Relaxed structures from a DFT study of interstitial H in amorphous Ga-Zn oxide (Ga:Zn = 1:5)

They can include metastable forms and reference structures, such as a clean host or a free molecule. Learned potentials proposed many of the starting structures, and made any amorphous part.

A periodic cell (Ga12O78Zn60), relaxed in r2SCAN:
150
Lattice="12.4306 0 0 0 12.4306 0 0 0 12.4306" pbc="T T T"
O 10.938 1.426 0.278
O 4.692 3.174 0.267
Zn 5.151 5.124 0.695
O 9.378 6.57 0.733
Ga 7.814 7.525 0.72
Zn 5.794 1.623 0.785
Zn 3.091 2.33 0.939
O 5.519 10.366 0.866
Zn 0.346 1.385 1.025
Ga 3.898 11.229 1.014
Zn 10.016 2.926 1.105
Zn 0.009 7.335 1.062
O 0.891 9.084 1.129
Zn 10.139 12.232 1.235
O 4.158 0.63 1.399
O 10.167 10.137 1.493
O 3.933 7.821 1.999
Zn 12.054 10.216 2.01
O 12.156 12.244 1.996
O 1.573 2.617 2.056
O 11.213 4.074 2.227
O 7.395 8.481 2.234
Zn 10.331 5.864 2.257
O 8.488 12.056 2.272
Zn 5.414 9.068 2.357
Zn 0.713 4.33 2.472
O 4.902 5.053 2.539
Zn 2.362 8.934 2.469
O 3.114 10.737 2.589
O 1.828 5.854 2.713
O 11.585 7.25 2.734
Zn 8.574 10.156 2.703
O 6.223 1.829 2.757
O 8.953 2.608 2.777
Ga 3.621 6.313 2.985
Ga 7.929 1.107 3.14
Zn 4.697 0.649 3.211
Zn 5.563 3.549 3.495
O 9.028 5.97 3.732
Ga 12.357 12.402 3.832
Zn 0.58 6.876 3.935
Zn 7.951 7.548 3.859
Zn 2.049 2.371 3.986
Zn 11.097 2.898 3.987
Zn 8.546 4.096 3.956
O 12.153 10.528 4.051
O 5.328 9.643 4.19
O 1.835 8.289 4.322
O 1.563 0.573 4.362
O 10.944 0.988 4.432
O 0.559 3.576 4.445
O 3.862 3.048 4.514
Zn 3.792 10.752 4.463
O 8.858 9.217 4.582
Zn 10.643 9.598 4.709
O 4.096 6.506 4.796
O 7.852 0.471 4.912
O 6.859 3.955 4.912
O 4.815 0.127 4.981
O 10.103 3.975 5.302
Zn 10.237 5.92 5.293
Zn 5.232 8.178 5.346
O 6.961 7.279 5.54
Zn 0.965 9.61 5.472
Zn 3.95 4.7 5.572
Zn 9.636 0.542 5.75
O 12.197 6.163 5.653
O 2.524 10.74 5.915
Ga 6.413 0.083 5.974
Zn 4.402 1.911 5.983
Ga 0.663 4.519 6.002
Zn 2.634 7.216 5.965
Zn 6.606 5.511 6.105
Zn 1.794 0.085 6.236
O 11.578 9.375 6.422
Zn 7.679 2.997 6.496
O 2.288 5.222 6.475
Zn 8.371 8.284 6.497
O 6.145 1.779 6.886
O 9.766 6.983 6.87
O 2.868 1.529 7.013
O 9.256 1.995 6.987
O 0.042 0.024 7.067
Zn 10.533 3.435 7.136
Zn 11.694 7.568 7.113
O 4.451 8.277 7.124
O 1.605 8.324 7.18
O 4.911 4.792 7.334
Zn 11.305 11.037 7.286
O 6.317 11.337 7.329
O 0.129 3.463 7.445
Zn 3.122 9.676 7.413
O 7.807 4.741 7.489
O 9.495 11.651 7.513
Zn 0.047 1.545 8.194
Zn 7.92 10.764 8.245
Zn 3.204 4.91 8.267
Zn 9.312 5.736 8.331
O 7.714 8.852 8.267
Zn 5.749 8.217 8.458
Zn 9.479 0.915 8.568
Zn 6.335 4.953 8.742
Ga 3.209 1.517 8.773
Zn 6.243 1.861 8.847
O 10.487 4.325 8.854
O 11.994 6.92 8.935
Zn 1.454 7.639 8.929
Zn 0.069 4.905 9.011
O 3.495 10.631 9.02
Zn 5.221 11.5 8.96
O 1.944 5.785 9.347
O 4.723 0.866 9.476
O 1.54 1.095 9.487
O 6.467 6.72 9.492
O 11.036 1.415 9.582
O 3.061 3.241 9.635
O 7.945 1.274 9.659
Zn 8.071 7.899 9.947
O 6.206 3.513 10.028
O 9.466 6.559 10.217
O 6.834 11.107 10.159
Zn 10.699 3.174 10.454
Ga 1.49 2.659 10.593
Ga 11.243 7.156 10.621
O 1.949 8.486 10.644
O 5.017 8.759 10.558
Ga 3.388 9.636 10.563
O 0.132 3.782 10.652
Zn 4.459 3.803 10.867
Ga 7.832 12.402 11.03
Zn 11.139 0.155 11.074
Zn 7.682 2.768 11.073
Zn 5.323 6.899 11.075
O 11.139 8.877 11.147
Zn 1.814 12.259 11.074
Zn 2.046 6.308 11.245
O 0.16 11.409 11.304
O 9.433 11.661 11.516
O 3.903 5.664 11.58
Zn 0.498 9.561 11.625
Zn 6.289 9.888 11.626
Zn 8.784 5.466 11.712
O 7.95 8.774 11.738
O 9.261 3.628 11.764
O 0.153 6.497 11.808
O 3.113 11.006 11.795
Zn 9.715 9.765 12.048
O 1.812 1.594 12.058
O 7.302 1.238 12.24
O 6.706 6.188 12.41

A periodic cell (Ga12HO78Zn60, charge -1), relaxed in r2SCAN:
151
Lattice="12.4306 0 0 0 12.4306 0 0 0 12.4306" pbc="T T T"
O 4.767 3.117 0.245
O 6.274 6.386 0.156
Zn 4.978 5.06 0.732
Zn 5.916 1.648 0.833
Ga 7.581 7.51 0.783
O 5.424 10.221 0.812
Zn 0.427 1.519 0.872
O 9.113 6.515 0.857
Zn 3.232 2.169 0.989
Ga 3.899 11.242 0.984
Zn 10.112 2.986 1.081
Zn 0.489 7.142 1.111
O 0.818 9.076 1.159
Zn 10.296 12.031 1.203
O 4.364 0.561 1.448
O 9.887 10.008 1.55
O 12.128 12.366 1.71
O 1.661 2.643 1.989
O 3.802 7.825 1.956
O 11.262 4.264 2.172
Zn 11.607 9.423 2.187
O 8.703 12.293 2.19
Zn 10.319 6.031 2.27
O 7.294 8.524 2.306
Zn 0.775 4.316 2.397
Zn 5.29 9.036 2.393
O 1.656 6.016 2.491
Zn 2.301 9.03 2.486
Zn 8.109 10.442 2.461
O 4.622 4.914 2.564
O 11.593 7.435 2.621
O 3.094 10.782 2.56
O 6.373 1.858 2.785
O 9.071 2.805 2.76
Ga 3.507 6.339 2.945
Zn 5.499 0.047 3.049
H 6.568 11.228 2.965
Ga 8.122 1.265 3.139
Zn 5.503 3.47 3.51
Ga 12.344 12.362 3.527
O 9.086 6.114 3.815
Zn 2.084 2.308 3.928
Zn 11.137 3.073 3.881
Zn 8.546 4.253 3.94
Zn 7.961 7.707 3.948
O 11.952 10.541 3.91
Zn 0.456 6.928 3.955
O 11.048 1.125 4.132
O 1.502 0.517 4.217
O 5.08 9.51 4.233
O 1.727 8.319 4.303
O 0.633 3.624 4.369
O 3.839 3.02 4.545
Zn 3.742 10.856 4.456
O 3.954 6.493 4.753
Zn 10.449 9.829 4.83
O 5.021 0.045 4.946
O 8.06 0.595 4.924
O 6.883 3.966 4.875
O 8.742 9.244 4.928
O 10.108 3.968 5.344
Zn 10.196 5.937 5.42
Zn 5.168 8.083 5.401
Zn 0.866 9.678 5.385
Zn 3.928 4.683 5.532
Zn 9.921 0.94 5.576
O 12.181 6.168 5.634
O 6.916 7.243 5.587
Zn 4.438 1.724 5.831
O 2.417 10.778 5.885
Ga 6.608 0.085 5.973
Ga 0.67 4.524 5.955
Zn 2.561 7.223 5.987
Zn 1.609 0.114 6.116
Zn 6.603 5.472 6.128
O 11.581 9.488 6.409
Zn 7.723 2.986 6.462
O 2.282 5.213 6.464
Zn 8.314 8.261 6.624
O 6.198 1.773 6.84
O 12.243 0.139 6.891
O 2.867 1.424 6.875
O 9.32 1.955 7.042
O 9.807 7.017 6.984
Zn 11.756 7.672 7.127
Zn 10.518 3.472 7.234
O 4.311 8.205 7.152
O 1.496 8.305 7.19
O 4.962 4.827 7.269
O 0.12 3.485 7.394
Zn 3.027 9.679 7.361
O 6.539 11.365 7.359
O 7.881 4.716 7.51
Zn 11.274 11.046 7.456
Zn 0.056 1.559 8.144
Zn 3.263 4.916 8.216
O 9.642 11.4 8.264
Zn 9.388 5.728 8.399
O 7.543 8.73 8.368
Zn 5.587 8.132 8.525
Zn 7.953 10.613 8.474
Zn 9.536 0.853 8.617
Ga 3.263 1.467 8.62
Zn 6.365 4.925 8.732
Zn 6.316 1.822 8.806
Zn 0.089 4.937 8.928
O 3.548 10.666 8.916
Zn 5.295 11.486 8.872
O 10.57 4.323 8.983
O 12.009 6.958 8.952
Zn 1.486 7.681 9.008
O 1.964 5.804 9.239
O 4.763 0.843 9.371
O 1.587 1.109 9.379
O 11.12 1.481 9.545
O 3.184 3.212 9.483
O 6.292 6.624 9.6
O 7.992 1.264 9.679
O 6.259 3.464 9.985
Zn 7.9 7.755 10.031
O 9.493 6.628 10.235
O 6.845 11.117 10.243
Ga 1.66 2.641 10.501
O 4.893 8.732 10.497
Ga 3.322 9.725 10.49
Zn 10.942 3.134 10.646
Ga 11.295 7.24 10.627
O 1.815 8.723 10.572
O 0.433 3.915 10.657
Zn 4.529 3.699 10.838
Zn 11.161 0.214 11.044
Zn 7.76 2.798 11.038
Zn 1.82 12.279 11.01
Zn 5.027 6.88 11.132
O 0.161 11.444 11.125
Ga 7.887 12.416 11.072
Zn 1.796 5.688 11.176
O 11.107 8.902 11.258
O 3.72 5.462 11.556
Zn 6.196 9.828 11.572
Zn 9.111 5.498 11.73
Zn 0.449 9.661 11.725
O 3.148 11.089 11.74
O 9.497 11.703 11.656
O 9.3 3.667 11.764
O 0.103 6.419 11.816
O 7.854 8.72 11.768
O 1.99 1.599 11.975
Zn 9.59 9.71 12.048
O 7.399 1.292 12.246
O 11.201 1.863 12.348

A periodic cell (Ga12HO78Zn60, charge -1), relaxed in HSE06:
151
Lattice="12.4306 0 0 0 12.4306 0 0 0 12.4306" pbc="T T T"
O 4.757 3.123 0.248
O 6.283 6.383 0.159
Zn 4.968 5.068 0.734
Zn 5.906 1.655 0.82
Ga 7.582 7.511 0.783
O 5.434 10.224 0.807
Zn 0.422 1.512 0.88
O 9.105 6.51 0.855
Zn 3.227 2.159 0.983
Ga 3.913 11.238 0.976
Zn 10.111 2.999 1.075
Zn 0.486 7.154 1.104
O 0.816 9.082 1.154
Zn 10.284 12.022 1.214
O 4.362 0.557 1.433
O 9.89 10.009 1.548
O 12.109 12.38 1.736
O 1.663 2.643 1.99
O 3.799 7.827 1.961
O 11.258 4.263 2.178
Zn 11.613 9.432 2.196
O 8.693 12.289 2.2
Zn 10.315 6.037 2.268
O 7.294 8.516 2.303
Zn 0.774 4.313 2.399
Zn 5.289 9.043 2.394
O 1.656 6.015 2.483
Zn 2.302 9.037 2.48
Zn 8.105 10.436 2.465
O 4.618 4.929 2.565
O 11.592 7.437 2.611
O 3.12 10.777 2.555
O 6.362 1.868 2.769
O 9.064 2.796 2.754
Ga 3.499 6.346 2.947
Zn 5.484 0.065 3.045
H 6.55 11.231 2.969
Ga 8.101 1.268 3.119
Zn 5.498 3.48 3.51
Ga 12.335 12.362 3.547
O 9.088 6.11 3.812
Zn 2.077 2.308 3.927
Zn 11.142 3.074 3.888
Zn 8.551 4.249 3.935
Zn 0.455 6.93 3.939
Zn 7.964 7.706 3.949
O 11.946 10.543 3.921
O 1.492 0.521 4.227
O 11.055 1.128 4.163
O 5.091 9.501 4.238
O 1.718 8.318 4.299
O 0.636 3.632 4.37
O 3.839 3.025 4.549
Zn 3.755 10.841 4.459
O 3.941 6.492 4.75
O 5.015 0.051 4.944
O 8.027 0.601 4.905
O 6.886 3.968 4.867
O 8.748 9.239 4.927
Zn 10.459 9.818 4.864
O 10.107 3.966 5.343
Zn 10.197 5.931 5.415
Zn 5.169 8.072 5.404
Zn 0.875 9.672 5.401
Zn 9.861 0.949 5.547
Zn 3.915 4.689 5.535
O 12.182 6.167 5.624
O 6.917 7.236 5.583
Zn 4.436 1.728 5.833
O 2.43 10.769 5.884
Ga 6.592 0.089 5.971
Ga 0.663 4.526 5.952
Zn 2.554 7.223 5.987
Zn 1.635 0.107 6.121
Zn 6.607 5.466 6.126
O 11.588 9.486 6.43
Zn 7.712 2.993 6.465
O 2.271 5.212 6.463
Zn 8.311 8.25 6.619
O 6.197 1.774 6.843
O 12.297 0.106 6.937
O 2.879 1.43 6.89
O 9.312 1.956 7.036
O 9.805 7.007 6.978
Zn 11.747 7.663 7.126
Zn 10.521 3.459 7.233
O 4.321 8.204 7.155
O 1.506 8.313 7.192
O 4.957 4.833 7.267
O 0.117 3.484 7.386
Zn 3.039 9.678 7.363
O 6.534 11.379 7.359
O 7.876 4.718 7.513
Zn 11.307 11.038 7.501
Zn 0.068 1.551 8.152
Zn 3.247 4.901 8.21
O 9.643 11.4 8.241
Zn 9.391 5.727 8.4
O 7.552 8.738 8.365
Zn 5.596 8.137 8.529
Zn 7.95 10.624 8.465
Zn 9.536 0.851 8.607
Ga 3.265 1.474 8.63
Zn 6.359 4.927 8.729
Zn 6.318 1.819 8.812
Zn 0.086 4.932 8.93
O 3.562 10.657 8.92
Zn 5.298 11.495 8.882
O 10.572 4.322 8.975
O 12.004 6.957 8.95
Zn 1.477 7.677 9.003
O 1.959 5.805 9.234
O 4.761 0.849 9.373
O 1.599 1.114 9.39
O 11.117 1.481 9.539
O 3.182 3.212 9.494
O 6.302 6.626 9.598
O 7.997 1.256 9.678
O 6.264 3.467 9.982
Zn 7.908 7.762 10.026
O 9.497 6.627 10.236
O 6.852 11.121 10.247
Ga 1.661 2.637 10.507
O 4.894 8.73 10.502
Ga 3.328 9.722 10.489
Zn 10.946 3.132 10.643
Ga 11.296 7.242 10.622
O 1.82 8.731 10.557
O 0.44 3.91 10.656
Zn 4.537 3.699 10.842
Zn 11.163 0.223 11.048
Zn 7.765 2.785 11.033
Zn 1.825 12.277 11.017
Zn 5.045 6.877 11.133
O 0.164 11.454 11.137
Ga 7.892 12.416 11.071
Zn 1.8 5.689 11.164
O 11.107 8.904 11.236
O 3.727 5.465 11.549
Zn 6.203 9.821 11.568
Zn 9.102 5.501 11.729
Zn 0.449 9.66 11.709
O 3.154 11.081 11.74
O 9.498 11.708 11.656
O 9.298 3.671 11.755
O 0.104 6.426 11.808
O 7.86 8.716 11.769
O 1.981 1.599 11.978
Zn 9.6 9.712 12.049
O 7.384 1.285 12.234
O 11.204 1.868 12.35

A periodic cell (Ga12HO78Zn60, charge +1), relaxed in r2SCAN:
151
Lattice="12.4306 0 0 0 12.4306 0 0 0 12.4306" pbc="T T T"
O 4.702 3.142 0.211
O 10.959 1.497 0.268
Zn 5.126 5.055 0.659
O 9.297 6.606 0.724
Ga 7.732 7.548 0.739
H 1.455 9.737 0.673
Zn 5.797 1.614 0.772
Zn 3.089 2.341 0.898
O 5.503 10.427 0.885
Zn 0.351 1.394 0.996
Zn 10.047 3.003 1.078
Zn 0.552 7.19 1.096
Ga 3.888 11.279 1.058
O 1.075 9.131 1.329
Zn 10.246 12.173 1.255
O 4.146 0.675 1.404
O 10.077 10.049 1.5
O 12.223 12.146 1.816
O 1.569 2.664 2.003
O 3.943 7.909 2.023
O 11.232 4.257 2.166
Zn 10.41 6.1 2.193
Zn 11.782 9.632 2.225
O 7.366 8.502 2.267
O 8.558 12.092 2.278
Zn 0.754 4.386 2.375
Zn 5.438 9.147 2.391
O 4.744 4.993 2.487
O 1.728 6.06 2.46
O 11.707 7.533 2.567
O 6.231 1.856 2.736
O 8.958 2.693 2.713
Zn 8.526 10.204 2.737
O 3.194 10.858 2.699
Zn 2.532 9.057 2.788
Ga 3.589 6.362 2.908
Ga 7.951 1.17 3.061
Zn 4.708 0.673 3.219
Zn 5.566 3.573 3.482
Ga 12.429 12.34 3.622
O 9.141 6.067 3.718
Zn 2.054 2.375 3.939
Zn 11.193 3.056 3.856
Zn 8.589 4.194 3.869
Zn 7.979 7.588 3.885
Zn 0.494 6.966 3.956
O 12.076 10.517 4.046
O 11.097 1.116 4.132
O 5.313 9.645 4.241
O 1.581 0.566 4.274
O 0.649 3.704 4.357
O 1.788 8.309 4.418
O 3.878 3.025 4.495
O 8.799 9.295 4.632
Zn 3.875 10.844 4.611
O 4.027 6.512 4.727
O 6.914 4 4.843
O 7.956 0.583 4.876
Zn 10.543 9.762 4.91
O 4.939 0.143 4.988
O 10.126 3.959 5.27
Zn 5.201 8.135 5.329
Zn 9.803 0.964 5.44
Zn 10.212 5.92 5.357
Zn 3.928 4.706 5.504
O 6.942 7.267 5.526
Zn 0.923 9.669 5.546
O 12.181 6.209 5.63
Ga 6.554 0.129 5.984
Zn 4.447 1.896 5.971
Ga 0.676 4.568 5.961
Zn 2.637 7.245 6.025
O 2.494 10.793 5.961
Zn 6.588 5.496 6.091
Zn 1.699 0.143 6.172
Zn 7.726 3.026 6.447
O 2.3 5.253 6.452
Zn 8.302 8.288 6.538
O 11.575 9.469 6.511
O 12.345 0.112 6.949
O 2.869 1.525 6.942
O 6.205 1.821 6.865
O 9.76 7.037 6.89
O 9.306 1.957 6.97
Zn 10.547 3.447 7.13
O 4.352 8.26 7.095
Zn 11.683 7.636 7.161
O 1.546 8.348 7.214
O 4.939 4.803 7.258
O 6.436 11.391 7.348
O 0.142 3.488 7.377
O 7.831 4.749 7.47
Zn 3.057 9.705 7.468
Zn 11.27 11.102 7.469
Zn 0.019 1.555 8.174
Zn 3.236 4.875 8.209
O 9.585 11.457 8.158
Zn 9.308 5.762 8.337
O 7.578 8.779 8.293
Zn 5.649 8.141 8.431
Zn 7.901 10.68 8.437
Zn 9.485 0.894 8.576
Ga 3.21 1.507 8.701
Zn 6.343 4.943 8.716
Zn 6.283 1.859 8.829
O 10.522 4.369 8.818
Zn 0.075 4.917 8.914
Zn 5.25 11.529 8.917
O 11.967 6.918 8.973
Zn 1.45 7.611 8.956
O 3.52 10.681 9.044
O 1.955 5.771 9.261
O 4.73 0.893 9.423
O 1.539 1.106 9.423
O 6.336 6.687 9.526
O 11.04 1.551 9.569
O 3.075 3.24 9.561
O 7.957 1.277 9.682
O 6.242 3.514 10.005
Zn 7.972 7.839 9.974
O 9.393 6.512 10.233
O 6.789 11.121 10.22
Ga 1.499 2.653 10.526
Zn 10.739 3.283 10.46
O 1.773 8.705 10.517
O 0.231 3.886 10.643
O 4.886 8.743 10.636
Ga 3.312 9.698 10.589
Ga 11.178 7.081 10.659
Zn 4.486 3.734 10.808
Zn 0.174 9.686 10.891
O 0.066 11.512 10.989
Zn 11.035 0.282 11.058
Zn 7.72 2.764 11.066
Zn 5.172 6.876 11.097
O 10.948 8.831 11.058
Zn 1.776 12.279 11.069
Ga 7.83 12.407 11.061
Zn 1.901 5.87 11.188
O 3.807 5.559 11.564
Zn 6.202 9.879 11.633
O 9.426 11.684 11.606
O 9.277 3.676 11.745
Zn 8.648 5.468 11.75
O 7.856 8.766 11.737
O 0.167 6.493 11.809
O 2.946 10.964 11.924
O 1.813 1.604 12.007
Zn 9.604 9.764 12.053
O 7.326 1.261 12.261
O 6.628 6.191 12.425

A periodic cell (Ga12HO78Zn60, charge +1), relaxed in HSE06:
151
Lattice="12.4306 0 0 0 12.4306 0 0 0 12.4306" pbc="T T T"
O 6.624 6.194 0.003
O 4.693 3.142 0.218
O 10.957 1.489 0.281
Zn 5.113 5.058 0.666
O 9.287 6.604 0.729
Ga 7.727 7.543 0.739
H 1.473 9.738 0.673
Zn 5.795 1.622 0.77
Zn 3.087 2.312 0.897
O 5.498 10.421 0.883
Zn 0.347 1.387 1.007
Zn 10.043 3.004 1.074
Zn 0.557 7.202 1.093
Ga 3.89 11.271 1.053
O 1.08 9.141 1.323
Zn 10.24 12.175 1.263
O 4.154 0.659 1.395
O 10.081 10.058 1.498
O 12.22 12.145 1.836
O 1.572 2.658 2.006
O 3.938 7.901 2.026
O 11.232 4.256 2.165
Zn 10.411 6.107 2.192
Zn 11.792 9.658 2.224
O 7.363 8.495 2.261
O 8.553 12.095 2.287
Zn 0.755 4.377 2.373
Zn 5.434 9.142 2.391
O 4.742 4.999 2.493
O 1.729 6.054 2.455
O 11.71 7.539 2.557
O 6.231 1.854 2.73
O 8.947 2.694 2.707
Zn 8.531 10.201 2.735
O 3.209 10.857 2.697
Zn 2.537 9.058 2.784
Ga 3.584 6.36 2.911
Ga 7.949 1.174 3.059
Zn 4.736 0.651 3.206
Zn 5.559 3.571 3.486
Ga 12.421 12.343 3.638
O 9.143 6.071 3.714
Zn 2.047 2.376 3.944
Zn 11.199 3.063 3.862
Zn 8.593 4.198 3.866
Zn 0.498 6.972 3.941
Zn 7.983 7.596 3.884
O 11.096 1.122 4.144
O 12.07 10.522 4.055
O 5.304 9.631 4.241
O 1.567 0.572 4.286
O 0.651 3.713 4.358
O 1.786 8.311 4.416
O 3.878 3.029 4.503
O 8.809 9.298 4.625
Zn 3.881 10.84 4.616
O 4.017 6.509 4.724
O 6.917 4.002 4.836
O 7.944 0.586 4.872
Zn 10.55 9.756 4.931
O 4.949 0.138 4.982
O 10.125 3.963 5.268
Zn 10.216 5.921 5.347
Zn 5.202 8.125 5.333
Zn 9.783 0.968 5.431
Zn 3.915 4.71 5.511
O 6.945 7.263 5.523
O 12.182 6.211 5.619
Zn 0.93 9.667 5.553
Ga 6.553 0.135 5.987
Zn 4.443 1.88 5.962
Ga 0.669 4.574 5.958
Zn 2.635 7.248 6.024
O 2.499 10.793 5.964
Zn 6.595 5.491 6.088
Zn 1.703 0.14 6.179
Zn 7.719 3.03 6.447
O 2.288 5.256 6.454
Zn 8.297 8.276 6.541
O 11.579 9.469 6.525
O 6.203 1.821 6.864
O 9.759 7.031 6.883
O 12.358 0.101 6.972
O 2.877 1.523 6.952
O 9.305 1.963 6.964
Zn 10.548 3.446 7.126
O 4.36 8.261 7.098
Zn 11.675 7.63 7.157
O 1.556 8.355 7.217
O 4.933 4.813 7.257
O 0.138 3.494 7.368
O 6.435 11.404 7.351
O 7.827 4.752 7.474
Zn 3.066 9.705 7.467
Zn 11.284 11.094 7.501
O 9.581 11.46 8.138
Zn 0.022 1.549 8.184
Zn 3.222 4.864 8.203
Zn 9.311 5.763 8.338
O 7.585 8.782 8.295
Zn 5.656 8.144 8.435
Zn 7.897 10.686 8.434
Zn 9.479 0.894 8.565
Ga 3.209 1.515 8.706
Zn 6.337 4.946 8.713
Zn 6.279 1.858 8.831
O 10.525 4.373 8.811
Zn 0.074 4.915 8.916
Zn 5.252 11.537 8.926
O 11.965 6.921 8.969
Zn 1.444 7.608 8.95
O 3.533 10.67 9.05
O 1.953 5.772 9.259
O 4.724 0.899 9.421
O 1.546 1.115 9.427
O 6.338 6.689 9.527
O 11.031 1.55 9.565
O 3.073 3.239 9.571
O 7.954 1.269 9.676
O 6.242 3.516 10
Zn 7.972 7.839 9.979
O 9.403 6.519 10.234
O 6.789 11.122 10.226
Zn 10.74 3.286 10.447
Ga 1.5 2.65 10.53
O 1.772 8.714 10.503
O 0.234 3.878 10.64
O 4.879 8.74 10.649
Ga 3.311 9.694 10.59
Ga 11.186 7.091 10.653
Zn 4.491 3.728 10.816
Zn 0.173 9.694 10.884
O 0.065 11.518 10.963
Zn 11.031 0.286 11.061
Zn 7.72 2.753 11.057
Zn 5.183 6.876 11.103
O 10.952 8.834 11.053
Zn 1.772 12.278 11.072
Ga 7.831 12.406 11.056
Zn 1.908 5.875 11.179
O 3.813 5.558 11.563
Zn 6.202 9.873 11.632
O 9.421 11.685 11.598
O 9.273 3.674 11.734
O 7.857 8.762 11.742
Zn 8.67 5.472 11.751
O 0.171 6.501 11.804
O 2.941 10.955 11.927
O 1.803 1.602 12.007
Zn 9.607 9.766 12.053
O 7.312 1.256 12.245

A periodic cell (Ga12HO78Zn60, charge +1), relaxed in r2SCAN:
151
Lattice="12.4306 0 0 0 12.4306 0 0 0 12.4306" pbc="T T T"
O 6.483 6.308 0.032
O 4.668 3.164 0.241
O 10.929 1.419 0.255
Zn 5.074 5.121 0.687
O 9.295 6.551 0.733
Ga 7.731 7.498 0.677
Zn 5.775 1.649 0.809
O 5.518 10.367 0.845
Zn 0.346 1.384 0.943
Zn 3.072 2.331 0.906
Ga 3.933 11.269 0.924
Zn 12.361 7.353 0.979
Zn 10.021 2.918 1.087
O 0.859 9.079 1.071
Zn 10.124 12.229 1.184
O 4.132 0.62 1.444
O 10.133 10.145 1.461
O 12.242 12.194 1.872
O 1.551 2.624 2.012
O 3.913 7.807 1.977
Zn 12.007 10.181 1.975
O 11.221 4.127 2.164
Zn 10.314 5.898 2.243
O 7.381 8.484 2.216
Zn 5.447 8.966 2.243
O 8.481 12.073 2.251
Zn 0.736 4.358 2.383
Zn 2.268 8.812 2.397
O 4.815 4.995 2.53
O 3.108 10.646 2.489
O 1.784 5.919 2.642
O 8.904 2.655 2.705
O 11.549 7.311 2.674
Zn 8.568 10.176 2.68
O 6.199 1.825 2.772
Ga 3.584 6.291 2.951
Ga 7.924 1.134 3.093
H 3.842 10.318 3.07
Zn 4.675 0.658 3.259
Zn 5.571 3.556 3.503
O 9.036 5.979 3.73
Ga 0.001 12.423 3.691
Zn 7.991 7.566 3.836
Zn 2.066 2.4 3.946
Zn 11.179 3.025 3.898
Zn 8.54 4.107 3.918
Zn 0.52 6.898 3.892
O 12.136 10.574 3.994
O 5.084 9.679 4.071
O 11.044 1.101 4.184
O 1.623 0.579 4.292
O 1.791 8.311 4.29
O 0.615 3.645 4.398
O 3.881 3.029 4.518
O 8.838 9.259 4.554
Zn 10.619 9.674 4.708
O 4.056 6.513 4.756
O 7.966 0.562 4.9
O 6.87 3.989 4.904
O 4.96 0.165 5.032
Zn 5.174 8.15 5.225
Zn 4.112 10.834 5.187
O 10.107 3.959 5.276
Zn 10.225 5.92 5.297
Zn 0.963 9.69 5.386
Zn 9.802 0.88 5.549
Zn 3.936 4.704 5.547
O 6.915 7.327 5.477
O 12.185 6.184 5.614
Zn 2.588 7.237 5.917
Ga 6.589 0.191 6.038
Zn 4.458 1.945 6.014
Ga 0.668 4.553 5.977
O 2.453 10.821 6.047
Zn 6.587 5.554 6.081
Zn 1.671 0.186 6.199
O 11.605 9.456 6.377
Zn 7.727 3.076 6.506
O 2.29 5.252 6.454
Zn 8.33 8.314 6.474
O 9.766 7.049 6.823
O 12.294 0.137 6.91
O 6.208 1.849 6.911
O 2.875 1.536 6.955
O 9.287 1.997 6.992
Zn 11.716 7.639 7.048
O 4.404 8.417 7.011
Zn 10.544 3.471 7.135
O 1.546 8.297 7.159
O 4.912 4.832 7.296
Zn 11.218 11.074 7.301
O 6.318 11.354 7.289
O 0.124 3.493 7.41
O 7.81 4.815 7.472
Zn 2.952 9.644 7.531
O 9.472 11.528 7.814
Zn 12.426 1.56 8.166
Zn 3.198 4.924 8.241
O 7.612 8.798 8.237
Zn 9.337 5.798 8.282
Zn 5.665 8.181 8.366
Zn 7.854 10.704 8.353
Zn 9.446 0.872 8.561
Ga 3.192 1.535 8.719
Zn 6.327 4.965 8.728
O 10.479 4.367 8.843
Zn 6.238 1.893 8.881
O 11.97 6.952 8.869
Zn 1.434 7.632 8.928
Zn 5.189 11.516 8.915
Zn 0.054 4.926 8.98
O 3.447 10.678 9.032
O 1.915 5.783 9.314
O 4.704 0.882 9.425
O 1.514 1.122 9.412
O 6.333 6.729 9.479
O 11.018 1.429 9.555
O 3.059 3.255 9.582
O 7.94 1.319 9.673
Zn 7.949 7.855 9.934
O 6.195 3.549 10.032
O 9.451 6.618 10.161
O 6.789 11.144 10.157
Zn 10.712 3.162 10.416
Ga 1.488 2.678 10.539
Ga 11.233 7.227 10.535
O 4.959 8.788 10.548
O 0.134 3.801 10.627
O 1.903 8.511 10.617
Ga 3.342 9.656 10.56
Zn 4.436 3.816 10.847
Ga 7.805 0.007 11.027
Zn 11.099 0.146 11.026
Zn 1.788 12.28 10.991
Zn 7.667 2.807 11.087
Zn 5.19 6.929 11.077
Zn 1.964 6.236 11.23
O 11.111 8.899 11.167
O 0.14 11.418 11.159
O 9.395 11.679 11.528
O 3.803 5.636 11.571
Zn 0.471 9.601 11.582
Zn 6.265 9.883 11.583
O 9.293 3.612 11.736
Zn 9.072 5.459 11.652
O 0.079 6.489 11.745
O 7.911 8.763 11.71
O 3.066 11.038 11.778
O 1.821 1.601 11.995
Zn 9.65 9.77 12.019
O 7.273 1.269 12.244
